Relaxed point defects in Ti2Sn3O10 (P-421m)

Each is one defect in a periodic cell, named by the atoms that it adds and removes. Nearby atoms may have rearranged, and its site needn't be the most stable one. Unless it was free, the lattice is the bulk crystal's, which may come from another functional.

O in place of one Ti atom (O81Sn24Ti15, charge -5, atomic moments summing to 0.9 μB), loosely relaxed in r2SCAN:
120
Lattice="9.3872 0 0 0 9.3872 0 0 0 15.5526" pbc="T T T"
Ti 9.38 2.352 0.518
O 7.937 0.898 0.734
Ti 4.694 2.355 0.722
O 1.447 3.795 0.733
Ti 9.381 7.041 0.722
O 3.414 0.837 0.828
O 5.944 3.861 0.84
O 3.272 5.616 0.78
O 7.873 5.785 0.837
Ti 4.693 7.039 0.784
O 1.509 8.316 0.83
O 6.116 8.461 0.779
Ti 2.312 0.034 2.126
Ti 2.358 4.705 2.124
Ti 7.082 4.651 2.117
Ti 7.026 9.373 2.123
O 0.957 1.388 2.196
O 5.671 1.437 2.182
O 3.705 3.249 2.188
O 8.433 3.3 2.209
O 0.907 6.06 2.183
O 5.619 6.115 2.209
O 3.769 7.965 2.212
O 8.482 8.026 2.188
O 3.272 0.886 3.742
O 7.944 0.902 3.732
Sn 0.006 2.339 3.715
Sn 4.694 2.345 3.734
O 1.442 3.789 3.732
O 6.115 3.804 3.737
O 3.246 5.591 3.733
O 7.928 5.616 3.737
Sn 0 7.038 3.734
O 1.459 8.46 3.741
O 6.141 8.487 3.733
Sn 4.696 7.036 3.757
Sn 7.05 0.006 5.311
Sn 2.339 4.682 5.311
Sn 7.045 4.686 5.311
Sn 2.346 9.385 5.315
O 0.911 1.434 5.367
O 5.609 1.439 5.362
O 3.781 3.25 5.363
O 8.481 3.25 5.364
O 0.907 6.123 5.362
O 5.606 6.127 5.377
O 3.786 7.946 5.377
O 8.481 7.951 5.363
O 3.264 0.902 6.944
O 7.954 0.91 6.938
O 1.435 3.778 6.938
O 6.127 3.785 6.942
O 3.251 5.594 6.946
O 7.948 5.605 6.942
O 1.443 8.468 6.945
O 6.138 8.482 6.945
Sn 0.001 2.343 6.981
Sn 4.695 2.344 6.958
Sn 0.001 7.037 6.957
Sn 4.696 7.037 6.97
Sn 7.056 0.011 8.549
O 3.761 3.234 8.55
Sn 2.334 4.676 8.549
O 8.497 7.97 8.55
Sn 2.339 0.006 8.557
O 0.908 1.438 8.576
O 5.628 1.453 8.551
O 8.482 3.25 8.575
Sn 7.052 4.68 8.555
O 0.892 6.104 8.55
O 5.607 6.127 8.551
O 3.785 7.948 8.553
O 3.341 0.851 10.124
O 6.045 3.84 10.12
O 3.267 5.611 10.13
O 7.893 5.686 10.12
O 1.494 8.391 10.124
O 6.122 8.467 10.131
O 7.933 0.887 10.154
Sn 4.695 2.345 10.184
O 1.458 3.801 10.155
Sn 0.001 7.037 10.184
Sn 4.697 7.036 10.194
Sn 0.001 2.345 10.315
O 0.985 1.358 11.676
O 8.396 3.333 11.667
O 5.587 1.448 11.791
O 3.804 3.244 11.79
Sn 2.381 4.725 11.764
Sn 7.034 4.699 11.767
O 0.898 6.146 11.79
O 5.594 6.14 11.793
O 3.794 7.94 11.791
O 8.488 7.928 11.79
Sn 2.351 9.382 11.772
Sn 7.01 9.353 11.764
O 7.852 0.803 13.346
O 1.544 3.883 13.345
O 3.351 0.901 13.36
Ti 4.693 2.341 13.36
O 6.04 3.792 13.362
O 3.324 5.673 13.357
O 7.943 5.69 13.362
Ti 0.006 7.041 13.36
Ti 4.684 7.05 13.408
O 1.446 8.38 13.36
O 6.06 8.41 13.358
O 9.346 2.392 14.288
Ti 7.108 0.068 14.747
Ti 2.279 4.625 14.747
O 5.622 1.474 14.807
O 3.765 3.22 14.804
Ti 6.983 4.751 14.772
O 0.873 6.112 14.807
O 5.57 6.164 14.841
O 3.813 7.92 14.842
O 8.514 7.968 14.804
Ti 2.384 9.35 14.789
O 1.207 1.129 15.214
O 8.139 3.582 15.27

O in place of one Sn atom (O81Sn23Ti16, charge -2), loosely relaxed in r2SCAN:
120
Lattice="9.3872 0 0 0 9.3872 0 0 0 15.5526" pbc="T T T"
O 3.323 0.852 0.697
O 7.942 0.906 0.709
Ti 4.704 2.273 0.718
O 1.43 3.765 0.73
O 6.105 3.771 0.708
O 3.24 5.561 0.739
O 7.942 5.616 0.706
Ti 0 6.992 0.717
Ti 4.776 7.092 0.734
O 1.471 8.384 0.694
O 6.115 8.46 0.703
Ti 9.37 2.322 0.873
O 1.017 1.276 1.906
O 3.749 3.245 2.131
O 8.409 3.321 2.058
Ti 2.4 4.692 2.101
O 5.618 6.087 2.125
O 3.744 7.92 2.144
O 8.476 7.964 2.134
Ti 2.309 0.004 2.154
O 5.649 1.429 2.164
Ti 7.117 4.598 2.215
O 0.916 6.042 2.185
Ti 7.154 0.088 2.296
O 7.943 0.824 3.695
O 3.288 0.875 3.682
Sn 4.686 2.365 3.745
O 6.091 3.832 3.702
O 3.2 5.534 3.712
O 7.918 5.605 3.719
Sn 4.703 7.002 3.719
Sn 9.373 7.038 3.743
O 1.429 8.504 3.721
O 6.111 8.47 3.729
O 1.568 3.581 3.866
O 0.793 2.35 4.097
Sn 7.047 0.031 5.323
O 1.155 1.723 5.346
O 3.756 7.901 5.344
O 8.452 7.941 5.349
Sn 2.394 9.386 5.293
O 5.601 1.456 5.368
O 3.802 3.277 5.381
Sn 2.367 4.716 5.402
Sn 7.027 4.686 5.357
O 0.918 6.141 5.363
O 5.585 6.119 5.36
O 8.286 3.224 5.497
O 3.273 0.905 6.941
O 1.376 8.569 6.905
O 8.016 0.857 6.962
Sn 4.692 2.37 6.982
Sn 9.294 2.455 6.963
O 1.398 3.851 6.999
O 6.022 3.881 7.024
O 3.275 5.62 7.001
O 7.921 5.656 6.994
Sn 4.706 7.06 6.971
Sn 9.369 7.069 6.963
O 6.115 8.514 6.956
Sn 2.31 0.041 8.547
Sn 7.044 0.015 8.572
O 0.895 1.5 8.554
O 5.617 1.462 8.582
O 3.73 3.233 8.6
O 8.42 3.276 8.636
Sn 2.332 4.711 8.594
Sn 7.009 4.733 8.592
O 0.925 6.186 8.58
O 5.601 6.195 8.609
O 3.74 7.969 8.569
O 8.462 7.955 8.592
O 3.252 0.908 10.172
O 7.952 0.902 10.191
Sn 4.681 2.353 10.209
Sn 9.37 2.356 10.223
O 1.405 3.814 10.195
O 6.085 3.817 10.197
O 3.253 5.608 10.193
O 7.945 5.618 10.2
Sn 4.662 7.076 10.216
Sn 9.379 7.057 10.21
O 1.411 8.509 10.168
O 6.104 8.506 10.182
Sn 2.329 0.013 11.797
O 0.894 1.457 11.822
O 5.588 1.455 11.82
O 3.768 3.233 11.829
O 8.462 3.241 11.835
Sn 2.337 4.694 11.804
Sn 7.025 4.7 11.813
O 0.899 6.149 11.822
O 5.579 6.155 11.819
O 3.764 7.943 11.831
O 8.48 7.938 11.832
Sn 7.028 9.384 11.806
O 3.294 0.919 13.378
O 7.967 0.915 13.381
Ti 4.689 2.342 13.365
Ti 9.335 2.301 13.423
O 1.401 3.751 13.382
O 6.077 3.759 13.379
O 3.274 5.604 13.391
O 7.969 5.638 13.38
Ti 4.68 7.021 13.392
Ti 9.369 7.014 13.366
O 1.406 8.435 13.373
O 6.103 8.446 13.385
O 0.925 1.403 14.756
O 5.614 1.429 14.785
O 3.767 3.23 14.803
O 8.453 3.257 14.781
Ti 2.323 4.618 14.796
O 0.901 6.097 14.79
O 5.596 6.113 14.79
O 3.778 7.924 14.785
O 8.482 7.938 14.813
Ti 2.307 9.381 14.814
Ti 7.043 4.642 14.861
Ti 7.033 9.334 14.864

O in place of one Sn atom (O81Sn23Ti16, charge -4), loosely relaxed in r2SCAN:
120
Lattice="9.3872 0 0 0 9.3872 0 0 0 15.5526" pbc="T T T"
O 3.291 0.867 0.707
O 7.931 0.915 0.702
Ti 4.626 2.24 0.717
O 1.406 3.76 0.685
O 6.13 3.771 0.703
O 3.241 5.563 0.733
O 7.929 5.625 0.707
Ti 9.301 6.956 0.722
Ti 4.77 7.078 0.747
O 1.466 8.387 0.682
O 6.111 8.449 0.687
Ti 0.018 2.347 0.897
O 0.942 1.208 1.958
O 8.399 3.335 2.05
O 3.859 3.3 2.065
O 0.9 6.106 2.147
O 5.625 6.094 2.137
O 3.747 7.924 2.132
O 8.46 7.975 2.143
O 5.636 1.409 2.155
Ti 7.086 4.596 2.217
Ti 2.272 9.374 2.207
Ti 7.129 0.096 2.287
Ti 2.263 4.632 2.269
O 1.867 3.127 3.273
O 3.297 0.83 3.682
O 7.898 0.85 3.681
Sn 4.652 2.358 3.727
O 6.082 3.819 3.707
O 3.248 5.55 3.736
O 7.898 5.623 3.717
Sn 4.69 7.024 3.737
O 1.462 8.437 3.711
O 6.111 8.47 3.745
Sn 9.361 7.042 3.753
O 1.059 4.131 3.94
Sn 2.318 0.025 5.343
Sn 7.055 0.056 5.33
O 5.588 1.473 5.358
O 3.727 3.25 5.362
Sn 2.347 4.748 5.419
Sn 7.04 4.667 5.353
O 5.584 6.113 5.369
O 0.915 6.206 5.403
O 3.738 7.923 5.36
O 8.458 7.967 5.365
O 0.979 1.416 5.451
O 8.31 3.224 5.489
Sn 9.382 2.346 6.87
O 3.334 0.85 6.993
O 7.947 0.872 6.995
Sn 4.668 2.36 6.976
O 1.418 3.833 7.005
O 6.005 3.866 7.009
O 3.272 5.618 7.023
O 7.904 5.667 6.991
Sn 4.699 7.062 6.979
Sn 9.355 7.076 6.994
O 1.459 8.437 7.006
O 6.111 8.501 6.956
Sn 2.333 0.014 8.578
Sn 7.018 0.006 8.582
O 0.91 1.455 8.584
O 5.608 1.464 8.592
O 3.732 3.233 8.606
O 8.46 3.247 8.583
Sn 2.316 4.692 8.611
Sn 7.038 4.689 8.575
O 0.887 6.135 8.605
O 5.613 6.157 8.607
O 3.775 7.951 8.608
O 8.454 7.958 8.618
O 3.261 0.897 10.196
O 7.937 0.899 10.191
Sn 4.683 2.346 10.212
Sn 9.368 2.338 10.199
O 1.411 3.787 10.211
O 6.103 3.793 10.186
O 3.246 5.59 10.208
O 7.945 5.597 10.195
Sn 4.682 7.035 10.224
Sn 9.375 7.04 10.223
O 1.426 8.471 10.187
O 6.11 8.487 10.198
O 0.887 1.433 11.813
O 5.594 1.45 11.817
O 3.783 3.233 11.825
O 8.467 3.225 11.821
Sn 2.328 4.674 11.831
Sn 7.034 4.676 11.805
O 0.893 6.135 11.827
O 5.59 6.126 11.82
O 3.774 7.927 11.826
O 8.48 7.932 11.828
Sn 2.329 9.378 11.805
Sn 7.04 9.386 11.817
O 3.294 0.918 13.363
O 7.968 0.909 13.387
Ti 4.641 2.286 13.368
Ti 0.026 2.358 13.43
O 1.394 3.731 13.377
O 6.088 3.751 13.375
O 3.269 5.606 13.387
O 7.976 5.626 13.365
Ti 4.7 7.039 13.4
Ti 9.341 6.972 13.38
O 1.411 8.426 13.373
O 6.093 8.433 13.37
O 0.923 1.389 14.771
O 5.612 1.419 14.77
O 3.776 3.227 14.789
O 8.45 3.248 14.782
Ti 6.999 4.582 14.844
O 0.892 6.104 14.791
O 5.595 6.101 14.78
O 3.778 7.927 14.782
O 8.474 7.939 14.793
Ti 2.252 9.32 14.844
Ti 7.047 0.004 14.858
Ti 2.397 4.714 14.903

O in place of one Sn atom (O81Sn23Ti16, charge -6), loosely relaxed in r2SCAN:
120
Lattice="9.3872 0 0 0 9.3872 0 0 0 15.5526" pbc="T T T"
O 1.166 0.848 0.682
O 6.098 3.803 0.73
O 3.218 5.601 0.702
O 7.92 5.619 0.734
O 6.127 8.5 0.704
O 3.488 0.815 0.753
O 7.961 0.959 0.819
Ti 4.702 2.234 0.758
O 1.414 3.696 0.818
Ti 0.127 7 0.757
Ti 4.627 7.105 0.776
O 1.63 8.075 0.752
Ti 0.111 2.257 1.448
O 5.579 6.148 2.142
O 8.5 8.003 2.148
Ti 2.149 0.139 2.169
O 5.666 1.46 2.216
O 3.743 3.26 2.16
O 8.312 3.403 2.228
Ti 7.033 4.69 2.193
O 0.86 6.02 2.233
O 3.753 8.003 2.182
Ti 7.131 0.068 2.3
Ti 2.275 4.595 2.313
O 0.958 1.518 2.819
O 7.875 0.848 3.714
O 3.317 0.857 3.718
O 1.51 3.875 3.739
O 6.019 3.881 3.748
O 7.835 5.709 3.748
O 1.469 8.422 3.709
Sn 4.661 2.371 3.772
O 3.27 5.628 3.779
Sn 4.673 7.071 3.759
Sn 9.348 7.057 3.769
O 6.124 8.465 3.785
Sn 2.312 0.038 5.32
Sn 7.046 0.051 5.357
O 5.601 1.483 5.396
O 3.738 3.257 5.408
Sn 2.314 4.714 5.365
Sn 7.021 4.703 5.35
O 0.866 6.141 5.395
O 5.576 6.153 5.411
O 3.753 7.975 5.394
O 8.482 7.998 5.403
O 0.945 1.382 5.511
O 8.391 3.34 5.454
Sn 9.357 2.384 6.861
O 3.319 0.872 7.004
O 7.903 0.934 7.006
Sn 4.668 2.366 7.002
O 1.419 3.837 7.002
O 6.031 3.858 7.019
O 3.235 5.635 6.999
O 7.878 5.705 7.012
Sn 4.666 7.078 6.995
Sn 9.369 7.07 7.001
O 1.48 8.416 7.007
O 6.109 8.506 6.989
Sn 2.316 0.035 8.582
Sn 7.015 0.028 8.598
O 0.887 1.469 8.558
O 5.593 1.475 8.619
O 3.738 3.265 8.615
O 8.446 3.296 8.564
Sn 2.32 4.719 8.598
Sn 7.013 4.729 8.589
O 0.872 6.142 8.618
O 5.574 6.172 8.623
O 3.766 7.979 8.621
O 8.47 7.997 8.614
O 3.256 0.915 10.197
O 7.918 0.935 10.19
Sn 4.664 2.372 10.235
Sn 9.359 2.382 10.152
O 1.418 3.825 10.196
O 6.086 3.824 10.193
O 3.246 5.619 10.203
O 7.915 5.649 10.198
Sn 9.366 7.074 10.235
O 1.435 8.483 10.195
O 6.124 8.498 10.213
Sn 4.663 7.081 10.25
O 0.879 1.463 11.686
Sn 2.319 0.031 11.847
Sn 7.036 0.03 11.843
O 5.604 1.483 11.812
O 3.764 3.255 11.839
O 8.453 3.284 11.755
Sn 2.336 4.725 11.837
Sn 7.007 4.72 11.827
O 0.876 6.153 11.816
O 5.571 6.163 11.834
O 3.766 7.961 11.832
O 8.483 7.972 11.84
Ti 9.362 2.402 13.346
O 3.418 0.873 13.369
O 7.952 0.965 13.392
Ti 4.693 2.325 13.404
O 1.374 3.829 13.368
O 6.077 3.771 13.377
O 3.27 5.61 13.43
O 7.954 5.667 13.373
Ti 9.38 7.026 13.408
O 1.453 8.349 13.382
O 6.136 8.472 13.423
Ti 4.713 7.037 13.475
O 1.13 1.362 14.125
O 5.661 1.486 14.809
O 3.74 3.21 14.816
O 8.463 3.279 14.779
O 0.845 6.044 14.788
O 5.582 6.152 14.813
O 3.782 7.974 14.788
O 8.537 7.994 14.837
Ti 2.237 0.058 14.883
Ti 2.368 4.632 14.909
Ti 7.152 4.567 14.888
Ti 7.104 9.374 14.922

O in place of one Sn atom (O81Sn23Ti16, charge -1, atomic moments summing to 0.9 μB), loosely relaxed in r2SCAN:
120
Lattice="9.3872 0 0 0 9.3872 0 0 0 15.5526" pbc="T T T"
O 3.309 0.866 0.712
O 7.956 0.908 0.721
Ti 4.692 2.274 0.711
O 1.447 3.785 0.728
O 6.1 3.777 0.711
O 3.257 5.588 0.695
O 7.942 5.619 0.713
Ti 9.367 6.982 0.709
Ti 4.786 7.122 0.723
O 1.46 8.414 0.709
O 6.123 8.467 0.711
Ti 9.377 2.331 0.89
O 1.018 1.324 1.992
Ti 2.443 4.756 2.04
Ti 2.308 0.009 2.143
O 8.417 3.326 2.062
O 5.611 6.076 2.13
O 8.475 7.961 2.139
O 5.638 1.429 2.158
O 3.722 3.261 2.16
Ti 7.102 4.604 2.2
O 0.931 6.046 2.182
O 3.742 7.921 2.156
Ti 7.153 0.085 2.295
O 7.931 0.834 3.695
O 3.27 0.885 3.705
Sn 4.694 2.353 3.741
O 6.111 3.812 3.711
O 3.179 5.508 3.72
O 7.927 5.594 3.716
Sn 4.707 6.993 3.715
Sn 9.378 7.032 3.734
O 1.431 8.493 3.728
O 6.113 8.463 3.734
O 1.442 3.511 3.913
O 0.662 2.42 4.149
Sn 7.048 0.021 5.319
O 1.09 1.707 5.321
Sn 7.04 4.683 5.339
O 3.768 7.877 5.347
O 8.463 7.935 5.35
Sn 2.407 9.347 5.288
O 5.599 1.448 5.367
O 3.783 3.269 5.373
Sn 2.393 4.736 5.428
O 0.91 6.109 5.359
O 5.581 6.096 5.36
O 8.392 3.251 5.471
O 3.237 0.916 6.922
O 1.379 8.558 6.898
O 8.002 0.885 6.957
Sn 4.691 2.356 6.973
Sn 9.305 2.446 7.016
O 1.423 3.826 7
O 6.086 3.821 6.995
O 3.283 5.625 7.019
O 7.923 5.636 6.982
Sn 4.723 7.059 6.975
Sn 9.367 7.056 6.962
O 6.133 8.505 6.953
Sn 2.316 0.03 8.55
Sn 7.048 0.019 8.571
O 5.603 1.446 8.576
O 0.891 1.485 8.566
O 3.751 3.243 8.586
O 8.435 3.281 8.649
Sn 2.338 4.709 8.606
Sn 7.011 4.726 8.589
O 0.919 6.169 8.573
O 5.597 6.175 8.603
O 3.757 7.977 8.56
O 8.471 7.963 8.581
O 3.244 0.917 10.166
O 7.948 0.909 10.192
Sn 4.682 2.348 10.206
Sn 9.372 2.356 10.249
O 1.417 3.8 10.196
O 6.094 3.806 10.189
O 3.256 5.618 10.19
O 7.943 5.62 10.191
Sn 4.667 7.08 10.213
Sn 9.376 7.057 10.203
O 1.417 8.5 10.165
O 6.116 8.498 10.175
Sn 2.333 0.013 11.795
O 0.891 1.448 11.834
O 5.586 1.45 11.819
O 3.777 3.238 11.825
O 8.46 3.246 11.845
Sn 2.348 4.703 11.797
Sn 7.024 4.704 11.806
O 0.899 6.15 11.815
O 5.58 6.157 11.815
O 8.484 7.944 11.826
O 3.771 7.951 11.825
Sn 7.024 9.379 11.807
O 3.292 0.927 13.378
O 7.964 0.921 13.385
Ti 4.684 2.336 13.358
Ti 9.325 2.305 13.43
O 1.399 3.751 13.364
O 6.082 3.76 13.379
O 3.277 5.614 13.383
O 7.97 5.642 13.376
Ti 4.684 7.03 13.387
Ti 9.366 7.005 13.354
O 1.407 8.439 13.375
O 6.106 8.45 13.391
O 0.924 1.413 14.774
O 5.609 1.434 14.799
O 3.761 3.232 14.797
O 8.455 3.265 14.789
Ti 2.31 4.609 14.762
Ti 7.033 4.637 14.846
O 0.899 6.1 14.787
O 5.602 6.124 14.791
O 3.783 7.937 14.791
O 8.484 7.941 14.811
Ti 2.285 9.386 14.805
Ti 7.048 9.346 14.864

O in place of one Sn atom (O81Sn23Ti16, charge -3, atomic moments summing to 0.9 μB), loosely relaxed in r2SCAN:
120
Lattice="9.3872 0 0 0 9.3872 0 0 0 15.5526" pbc="T T T"
O 3.296 0.876 0.712
O 7.936 0.91 0.71
Ti 4.625 2.254 0.721
O 1.402 3.77 0.693
O 6.113 3.779 0.709
O 3.209 5.553 0.735
O 7.924 5.633 0.711
Ti 9.288 6.974 0.708
Ti 4.789 7.104 0.735
O 1.455 8.412 0.7
O 6.11 8.451 0.693
Ti 9.369 2.338 0.885
O 0.965 1.263 1.979
O 8.403 3.344 2.045
O 5.636 1.415 2.15
O 3.818 3.296 2.119
O 0.902 6.093 2.147
O 5.604 6.089 2.142
O 3.741 7.926 2.14
O 8.462 7.976 2.145
Ti 7.076 4.606 2.218
Ti 2.276 4.69 2.151
Ti 2.295 9.376 2.21
Ti 7.127 0.089 2.297
O 1.751 3.051 3.25
O 3.297 0.838 3.689
O 7.897 0.855 3.676
Sn 4.686 2.34 3.735
O 6.097 3.815 3.713
O 3.207 5.528 3.734
O 7.905 5.624 3.712
Sn 4.679 7.017 3.737
Sn 9.365 7.046 3.747
O 1.469 8.436 3.708
O 6.113 8.466 3.753
O 1.095 4.033 3.914
Sn 2.318 0.023 5.35
Sn 7.069 0.05 5.334
O 0.98 1.412 5.447
O 5.599 1.467 5.366
O 3.727 3.246 5.352
Sn 7.053 4.671 5.357
Sn 2.379 4.758 5.449
O 5.577 6.098 5.366
O 0.908 6.157 5.384
O 3.738 7.92 5.361
O 8.477 7.965 5.366
O 8.392 3.288 5.47
Sn 0.006 2.349 6.866
O 3.33 0.852 6.996
O 7.94 0.895 6.99
Sn 4.67 2.353 6.98
O 1.446 3.827 7.006
O 6.036 3.836 7.003
O 3.284 5.63 7.041
O 7.896 5.675 6.999
Sn 4.712 7.069 6.982
Sn 9.364 7.062 6.992
O 1.465 8.422 7.003
O 6.128 8.498 6.955
Sn 2.331 0.011 8.577
Sn 7.026 0.012 8.581
O 0.906 1.452 8.583
O 5.604 1.456 8.599
O 3.747 3.241 8.607
O 8.474 3.25 8.58
Sn 2.324 4.694 8.618
Sn 7.04 4.682 8.578
O 0.886 6.129 8.608
O 5.612 6.149 8.608
O 3.786 7.957 8.61
O 8.465 7.967 8.611
O 3.255 0.899 10.198
O 7.936 0.901 10.197
Sn 4.681 2.341 10.216
Sn 9.368 2.338 10.198
O 1.417 3.78 10.211
O 6.108 3.785 10.19
O 3.248 5.595 10.212
O 7.941 5.6 10.197
Sn 4.687 7.034 10.225
Sn 9.368 7.042 10.219
O 1.428 8.467 10.191
O 6.118 8.482 10.195
O 0.885 1.436 11.819
O 5.589 1.446 11.826
O 3.781 3.234 11.832
O 8.472 3.23 11.824
Sn 2.326 4.673 11.819
Sn 7.032 4.676 11.807
O 0.89 6.133 11.827
O 5.588 6.128 11.828
O 3.778 7.93 11.83
O 8.48 7.935 11.833
Sn 2.327 9.38 11.807
Sn 7.032 9.38 11.814
O 3.292 0.922 13.369
O 7.96 0.913 13.39
Ti 0.006 2.344 13.42
Ti 4.638 2.288 13.364
O 1.391 3.736 13.38
O 6.085 3.751 13.38
O 3.264 5.607 13.383
O 7.973 5.629 13.37
Ti 4.694 7.047 13.391
Ti 9.344 6.97 13.365
O 1.408 8.427 13.379
O 6.089 8.436 13.379
O 0.919 1.395 14.769
O 5.606 1.426 14.789
O 3.765 3.234 14.795
O 8.445 3.251 14.781
Ti 6.993 4.589 14.843
Ti 2.368 4.694 14.838
O 0.889 6.107 14.795
O 5.586 6.104 14.79
O 3.771 7.925 14.788
O 8.469 7.944 14.794
Ti 2.247 9.334 14.842
Ti 7.044 0.009 14.853

O in place of one Sn atom (O81Sn23Ti16, charge -5, atomic moments summing to 0.9 μB), loosely relaxed in r2SCAN:
120
Lattice="9.3872 0 0 0 9.3872 0 0 0 15.5526" pbc="T T T"
O 3.297 0.887 0.729
Ti 4.628 2.251 0.748
O 1.419 3.814 0.727
O 6.084 3.8 0.738
O 3.256 5.636 0.716
O 7.936 5.63 0.72
Ti 9.339 6.933 0.744
O 1.901 7.891 0.747
O 6.121 8.489 0.706
O 0.822 0.048 0.803
O 7.916 0.968 0.757
Ti 4.686 7.065 0.807
Ti 0.159 2.232 1.007
O 8.407 3.33 2.028
O 5.627 6.129 2.139
Ti 2.221 0.005 2.173
O 5.617 1.434 2.175
O 3.737 3.271 2.164
Ti 7.138 4.568 2.229
O 0.844 6.037 2.209
O 3.84 8.043 2.207
O 8.444 7.959 2.164
Ti 7.134 0.091 2.294
O 1.191 1.678 2.332
Ti 2.243 4.584 2.313
O 3.298 0.851 3.736
O 7.905 0.864 3.687
O 6.086 3.815 3.724
O 7.884 5.632 3.741
O 1.44 8.459 3.697
Sn 4.657 2.348 3.766
O 1.499 3.894 3.756
O 3.273 5.646 3.753
Sn 9.349 7.041 3.772
Sn 4.724 7.054 3.77
O 6.148 8.48 3.789
Sn 2.324 0.037 5.343
Sn 7.081 0.071 5.352
O 5.616 1.484 5.392
O 3.771 3.274 5.394
Sn 2.344 4.732 5.365
Sn 7.04 4.674 5.368
O 5.602 6.129 5.406
O 0.892 6.16 5.396
O 3.762 7.961 5.391
O 8.488 7.988 5.392
O 0.941 1.379 5.483
O 8.399 3.309 5.471
Sn 0.003 2.379 6.88
O 3.322 0.886 7.009
O 7.933 0.928 7.014
Sn 4.681 2.374 7.002
O 1.446 3.838 6.997
O 6.044 3.859 7.031
O 3.259 5.642 7.004
O 7.901 5.699 7.009
Sn 4.693 7.081 6.998
Sn 9.379 7.076 7.003
O 1.484 8.429 7.018
O 6.128 8.512 6.98
Sn 2.331 0.041 8.592
Sn 7.026 0.032 8.599
O 0.906 1.479 8.596
O 5.6 1.476 8.622
O 3.748 3.267 8.62
O 8.476 3.293 8.593
Sn 2.333 4.725 8.599
Sn 7.043 4.727 8.592
O 0.885 6.149 8.622
O 5.6 6.177 8.628
O 3.783 7.991 8.624
O 8.476 7.998 8.619
O 3.25 0.931 10.216
O 7.937 0.949 10.203
Sn 4.674 2.375 10.237
Sn 9.381 2.386 10.213
O 1.427 3.831 10.21
O 6.101 3.818 10.193
O 3.247 5.639 10.206
O 7.931 5.647 10.209
Sn 4.679 7.09 10.247
Sn 9.374 7.078 10.233
O 1.429 8.504 10.208
O 6.128 8.523 10.221
Sn 2.311 0.038 11.848
Sn 7.057 0.059 11.846
O 0.881 1.484 11.821
O 5.578 1.477 11.844
O 3.769 3.27 11.838
O 8.46 3.293 11.809
Sn 2.337 4.74 11.834
Sn 7.003 4.715 11.819
O 0.89 6.191 11.839
O 5.576 6.172 11.828
O 3.766 7.981 11.847
O 8.484 7.984 11.834
O 3.262 0.956 13.413
O 7.981 0.966 13.418
Ti 4.604 2.313 13.399
O 1.396 3.835 13.373
O 6.05 3.792 13.382
O 3.277 5.66 13.405
O 7.93 5.689 13.364
Ti 9.298 7.003 13.394
Ti 4.697 7.079 13.449
O 1.368 8.483 13.425
O 6.131 8.483 13.394
Ti 9.356 2.444 13.459
O 0.999 1.617 14.728
O 5.584 1.461 14.806
O 3.753 3.262 14.824
O 8.404 3.343 14.754
O 0.843 6.095 14.774
O 5.599 6.148 14.807
O 3.82 8.019 14.762
O 8.472 7.958 14.84
Ti 6.97 4.608 14.873
Ti 2.38 4.72 14.902
Ti 2.172 9.336 14.928
Ti 7.034 9.38 14.91
